Relaxed structures: Pm-3m MgAu(100) on Cmce LaOS(111)

11 cells of MgAu(100) on 2 of LaOS(111), with [021] along [1-10]; the film is strained by +1.5% and −1.9% in the plane and +0.4% along its normal. The learned potential PET-MAD placed the film on the substrate, for up to three pairs of terminations. DFT then relaxed up to 6 Å on each side of the interface, with the rest of the substrate held and the rest of the film rigid, and the same atoms of each slab alone.

The strained slab of Pm-3m MgAu(100) alone (44 Au and 44 Mg atoms), relaxed in r2SCAN+rVV10:
88
Lattice="7.23 0 0 2.3704 16.0384 0 0 0 25.6" pbc="T T F"
Mg 3.55 0.562 7.184
Mg 6.395 2.02 7.184
Mg 2.01 3.478 7.184
Mg 4.854 4.936 7.184
Mg 7.699 6.395 7.184
Mg 3.313 7.853 7.184
Mg 6.158 9.311 7.184
Mg 1.772 10.769 7.184
Mg 4.617 12.227 7.184
Mg 7.462 13.685 7.184
Mg 3.076 15.143 7.184
Au 1.358 1.291 8.66
Au 4.203 2.749 8.66
Au 7.047 4.207 8.66
Au 2.662 5.665 8.66
Au 5.506 7.123 8.66
Au 8.351 8.582 8.66
Au 3.966 10.04 8.66
Au 6.81 11.498 8.66
Au 2.425 12.956 8.66
Au 5.269 14.414 8.66
Au 8.114 15.872 8.66
Mg 3.551 0.562 10.353
Mg 6.396 2.02 10.353
Mg 2.011 3.478 10.353
Mg 4.855 4.936 10.353
Mg 7.7 6.394 10.353
Mg 3.314 7.852 10.353
Mg 6.159 9.31 10.353
Mg 1.774 10.768 10.353
Mg 4.618 12.226 10.353
Mg 7.463 13.684 10.353
Mg 3.077 15.142 10.353
Au 1.36 1.291 11.984
Au 4.204 2.749 11.984
Au 7.049 4.207 11.984
Au 2.663 5.665 11.984
Au 5.508 7.123 11.984
Au 8.353 8.581 11.984
Au 3.967 10.039 11.984
Au 6.812 11.497 11.984
Au 2.426 12.955 11.984
Au 5.271 14.413 11.984
Au 8.116 15.871 11.984
Mg 3.553 0.561 13.617
Mg 6.398 2.019 13.617
Mg 2.013 3.477 13.617
Mg 4.857 4.935 13.617
Mg 7.702 6.393 13.617
Mg 3.316 7.851 13.617
Mg 6.161 9.309 13.617
Mg 1.776 10.768 13.617
Mg 4.62 12.226 13.617
Mg 7.465 13.684 13.617
Mg 3.079 15.142 13.617
Au 1.36 1.291 15.23
Au 4.204 2.749 15.23
Au 7.049 4.207 15.23
Au 2.664 5.665 15.23
Au 5.508 7.123 15.23
Au 8.353 8.581 15.23
Au 3.967 10.039 15.23
Au 6.812 11.497 15.23
Au 2.426 12.955 15.23
Au 5.271 14.413 15.23
Au 8.116 15.871 15.23
Mg 3.549 0.559 16.939
Mg 6.393 2.017 16.939
Mg 2.008 3.475 16.939
Mg 4.852 4.933 16.939
Mg 7.697 6.391 16.939
Mg 3.312 7.849 16.939
Mg 6.156 9.307 16.939
Mg 1.771 10.765 16.939
Mg 4.615 12.223 16.939
Mg 7.46 13.681 16.939
Mg 3.074 15.139 16.939
Au 1.355 1.287 18.41
Au 4.199 2.745 18.41
Au 7.044 4.203 18.41
Au 2.659 5.661 18.41
Au 5.503 7.119 18.41
Au 8.348 8.577 18.41
Au 3.962 10.036 18.41
Au 6.807 11.493 18.41
Au 2.422 12.951 18.41
Au 5.266 14.41 18.41
Au 8.111 15.868 18.41

The interface (44 Au, 40 La, 44 Mg, 40 O and 40 S atoms), relaxed in r2SCAN+rVV10:
208
Lattice="7.23 0 0 2.3704 16.0384 0 0 0 46.08" pbc="T T F"
S 1.037 0.34 6.757
S 5.837 8.359 6.757
La 5.532 1.607 7.346
La 4.297 5.776 7.338
La 3.102 9.626 7.346
La 9.097 13.796 7.338
O 4.105 3.44 7.513
O 8.905 11.459 7.513
O 2.695 7.398 7.569
O 7.495 15.417 7.569
S 7.553 3.397 8.491
S 6.945 5.409 8.502
S 5.123 11.416 8.491
S 4.515 13.428 8.502
S 1.121 0.362 8.854
S 5.922 8.381 8.854
O 4.75 1.434 9.506
O 3.561 5.484 9.469
O 2.32 9.453 9.506
O 8.361 13.503 9.469
La 3.115 3.155 9.672
La 7.915 11.174 9.672
La 1.873 7.133 9.757
La 6.673 15.152 9.757
La 6.471 1.983 11.078
La 5.272 5.967 11.084
La 4.042 10.002 11.078
La 2.842 13.986 11.084
O 4.768 3.666 11.375
S 0.865 4.639 11.386
O 3.605 7.647 11.424
O 2.338 11.685 11.375
S 5.665 12.659 11.386
O 8.405 15.666 11.424
S 2.067 1.731 12.389
S 7.474 7.747 12.387
S 6.868 9.75 12.389
S 5.044 15.766 12.387
O 5.972 1.843 13.365
S 1.459 4.831 13.386
O 4.784 5.812 13.408
O 3.542 9.862 13.365
S 6.259 12.85 13.386
O 2.354 13.832 13.408
La 4.306 3.502 13.742
La 3.091 7.512 13.742
La 1.876 11.522 13.742
La 7.891 15.531 13.742
La 0.435 2.33 15.027
La 6.45 6.339 15.027
La 5.235 10.349 15.027
La 4.02 14.359 15.027
O 7.187 0.02 15.361
S 3.282 1.001 15.384
O 5.999 3.99 15.405
O 4.757 8.039 15.361
S 8.082 9.021 15.384
O 3.569 12.009 15.405
S 2.674 4.101 16.38
S 2.067 6.105 16.383
S 7.474 12.121 16.38
S 6.868 14.124 16.383
S 3.888 1.186 17.379
O 7.214 2.167 17.401
O 5.972 6.217 17.358
S 1.459 9.205 17.379
O 4.784 10.186 17.401
O 3.542 14.236 17.358
La 5.521 3.867 17.735
La 4.306 7.877 17.735
La 3.091 11.886 17.735
La 9.106 15.896 17.735
La 1.65 2.694 19.02
La 7.665 6.704 19.02
La 6.45 10.713 19.02
La 5.235 14.723 19.02
O 1.198 0.345 19.398
O 7.187 4.394 19.354
S 3.282 5.375 19.377
O 5.999 8.364 19.398
O 4.757 12.413 19.354
S 8.083 13.395 19.377
S 5.103 0.456 20.373
S 4.497 2.46 20.375
S 2.674 8.476 20.373
S 2.067 10.479 20.375
O 1.132 2.543 21.338
O 5.933 10.591 21.339
S 3.879 5.56 21.375
O 7.192 6.536 21.371
S 8.685 13.591 21.373
O 4.789 14.559 21.379
La 0.72 0.196 21.7
La 6.704 4.239 21.693
La 5.498 8.22 21.698
La 4.279 12.263 21.709
La 2.85 3.05 23.027
La 7.661 11.09 23.022
La 1.628 7.058 23.067
La 6.466 15.079 23.071
O 7.207 8.777 23.241
O 2.437 0.709 23.275
O 1.187 4.713 23.285
O 5.981 12.775 23.324
S 3.446 9.773 23.793
S 5.909 1.775 23.899
S 5.025 4.757 24.299
S 4.408 6.763 24.35
S 9.254 14.856 24.298
S 2.612 12.841 24.361
O 2.001 2.765 25.185
O 7.906 6.782 25.171
O 6.835 10.83 25.187
O 5.653 14.841 25.357
La 1.727 0.535 25.492
La 7.707 4.489 25.463
La 6.473 8.578 25.451
La 5.328 12.511 25.522
S 3.64 9.848 25.953
S 5.986 1.829 26.088
Au 6.352 14.918 27.823
Au 6.735 0.138 27.945
Au 5.065 3.433 27.899
Au 2.219 8.91 27.912
Au 7.815 12.059 28.021
Au 3.295 13.552 28.047
Au 3.789 6.125 28.051
Au 2.44 2.115 28.156
Au 5.209 10.533 28.198
Au 6.766 7.456 28.324
Au 1.062 4.793 28.439
Mg 7.336 2.472 29.447
Mg 2.861 11.229 29.444
Mg 4.167 15.736 29.421
Mg 4.593 1.065 29.475
Mg 5.632 12.846 29.514
Mg 4.451 8.312 29.553
Mg 7.387 9.787 29.57
Mg 8.403 14.197 29.614
Mg 5.911 5.346 29.67
Mg 3.223 4.061 29.813
Mg 1.736 6.989 29.769
Au 6.828 0.354 31.218
Au 5.093 10.567 31.222
Au 3.477 13.509 31.228
Au 2.431 1.778 31.277
Au 5.354 3.165 31.328
Au 6.607 7.619 31.342
Au 2.286 9.172 31.326
Au 7.938 11.978 31.262
Au 6.263 14.97 31.259
Au 0.925 4.687 31.367
Au 3.826 6.232 31.428
Mg 5.717 12.745 32.848
Mg 4.643 1.041 32.89
Mg 7.513 2.494 32.909
Mg 3.131 3.968 32.924
Mg 5.979 5.418 32.933
Mg 1.576 6.924 32.921
Mg 4.439 8.426 32.922
Mg 7.268 9.834 32.887
Mg 2.904 11.328 32.883
Mg 8.532 14.207 32.865
Mg 4.133 15.648 32.887
Au 6.85 0.346 34.543
Au 2.465 1.804 34.543
Au 5.309 3.263 34.543
Au 0.924 4.721 34.543
Au 3.768 6.179 34.543
Au 6.613 7.637 34.543
Au 2.228 9.095 34.543
Au 5.072 10.553 34.543
Au 7.917 12.011 34.543
Au 3.531 13.469 34.543
Au 6.376 14.927 34.543
Mg 4.656 1.076 36.151
Mg 7.5 2.535 36.151
Mg 3.115 3.993 36.151
Mg 5.959 5.451 36.151
Mg 1.574 6.909 36.151
Mg 4.419 8.367 36.151
Mg 7.263 9.825 36.151
Mg 2.878 11.283 36.151
Mg 5.722 12.741 36.151
Mg 8.567 14.199 36.151
Mg 4.181 15.657 36.151
Au 6.847 0.347 37.849
Au 2.462 1.805 37.849
Au 5.306 3.263 37.849
Au 0.921 4.721 37.849
Au 3.765 6.179 37.849
Au 6.61 7.637 37.849
Au 2.224 9.095 37.849
Au 5.069 10.553 37.849
Au 7.914 12.011 37.849
Au 3.528 13.47 37.849
Au 6.373 14.928 37.849
Mg 4.651 1.077 39.33
Mg 7.496 2.535 39.33
Mg 3.11 3.994 39.33
Mg 5.955 5.452 39.33
Mg 1.569 6.91 39.33
Mg 4.414 8.368 39.33
Mg 7.259 9.826 39.33
Mg 2.873 11.284 39.33
Mg 5.718 12.742 39.33
Mg 8.562 14.2 39.33
Mg 4.177 15.658 39.33

The strained slab of Pm-3m MgAu(100) alone (44 Au and 44 Mg atoms), relaxed in r2SCAN+rVV10:
88
Lattice="7.23 0 0 2.3704 16.0384 0 0 0 25.6" pbc="T T F"
Au 6.867 0.29 7.203
Au 2.465 1.825 7.202
Au 5.236 3.306 7.198
Au 0.913 4.745 7.202
Au 3.76 6.159 7.202
Au 6.669 7.603 7.202
Au 2.27 9.03 7.199
Au 5.075 10.548 7.205
Au 7.874 12.05 7.202
Au 3.503 13.482 7.205
Au 6.411 14.902 7.204
Mg 4.662 1.077 8.649
Mg 7.472 2.531 8.616
Mg 7.287 9.819 8.638
Mg 2.865 11.264 8.633
Mg 3.088 3.993 8.703
Mg 5.956 5.447 8.677
Mg 1.591 6.897 8.715
Mg 4.455 8.346 8.655
Mg 5.698 12.739 8.675
Mg 8.568 14.186 8.716
Mg 4.206 15.66 8.655
Au 6.853 0.352 10.385
Au 2.452 1.797 10.389
Au 5.314 3.251 10.391
Au 0.914 4.707 10.399
Au 3.776 6.174 10.404
Au 6.613 7.637 10.395
Au 2.242 9.098 10.389
Au 5.078 10.541 10.383
Au 7.915 11.99 10.39
Au 3.533 13.462 10.39
Au 6.371 14.93 10.393
Mg 4.656 1.07 11.979
Mg 7.502 2.525 11.986
Mg 3.118 3.982 11.984
Mg 5.963 5.444 11.988
Mg 1.578 6.903 11.983
Mg 4.423 8.363 11.986
Mg 7.27 9.816 11.982
Mg 2.885 11.279 11.979
Mg 5.728 12.733 11.98
Mg 8.569 14.192 11.981
Mg 4.181 15.648 11.983
Au 6.853 0.34 13.628
Au 2.468 1.798 13.628
Au 5.312 3.256 13.628
Au 0.927 4.714 13.628
Au 3.772 6.172 13.628
Au 6.616 7.63 13.628
Au 2.231 9.088 13.628
Au 5.075 10.546 13.628
Au 7.92 12.004 13.628
Au 3.534 13.462 13.628
Au 6.379 14.92 13.628
Mg 4.659 1.07 15.236
Mg 7.503 2.528 15.236
Mg 3.118 3.986 15.236
Mg 5.963 5.444 15.236
Mg 1.577 6.902 15.236
Mg 4.422 8.36 15.236
Mg 7.266 9.818 15.236
Mg 2.881 11.276 15.236
Mg 5.725 12.734 15.236
Mg 8.57 14.192 15.236
Mg 4.185 15.65 15.236
Au 6.85 0.34 16.934
Au 2.465 1.798 16.934
Au 5.309 3.256 16.934
Au 0.924 4.715 16.934
Au 3.768 6.173 16.934
Au 6.613 7.631 16.934
Au 2.228 9.089 16.934
Au 5.072 10.547 16.934
Au 7.917 12.005 16.934
Au 3.531 13.463 16.934
Au 6.376 14.921 16.934
Mg 4.654 1.071 18.415
Mg 7.499 2.529 18.415
Mg 3.113 3.987 18.415
Mg 5.958 5.445 18.415
Mg 1.573 6.903 18.415
Mg 4.417 8.361 18.415
Mg 7.262 9.819 18.415
Mg 2.876 11.277 18.415
Mg 5.721 12.735 18.415
Mg 8.565 14.193 18.415
Mg 4.18 15.651 18.415
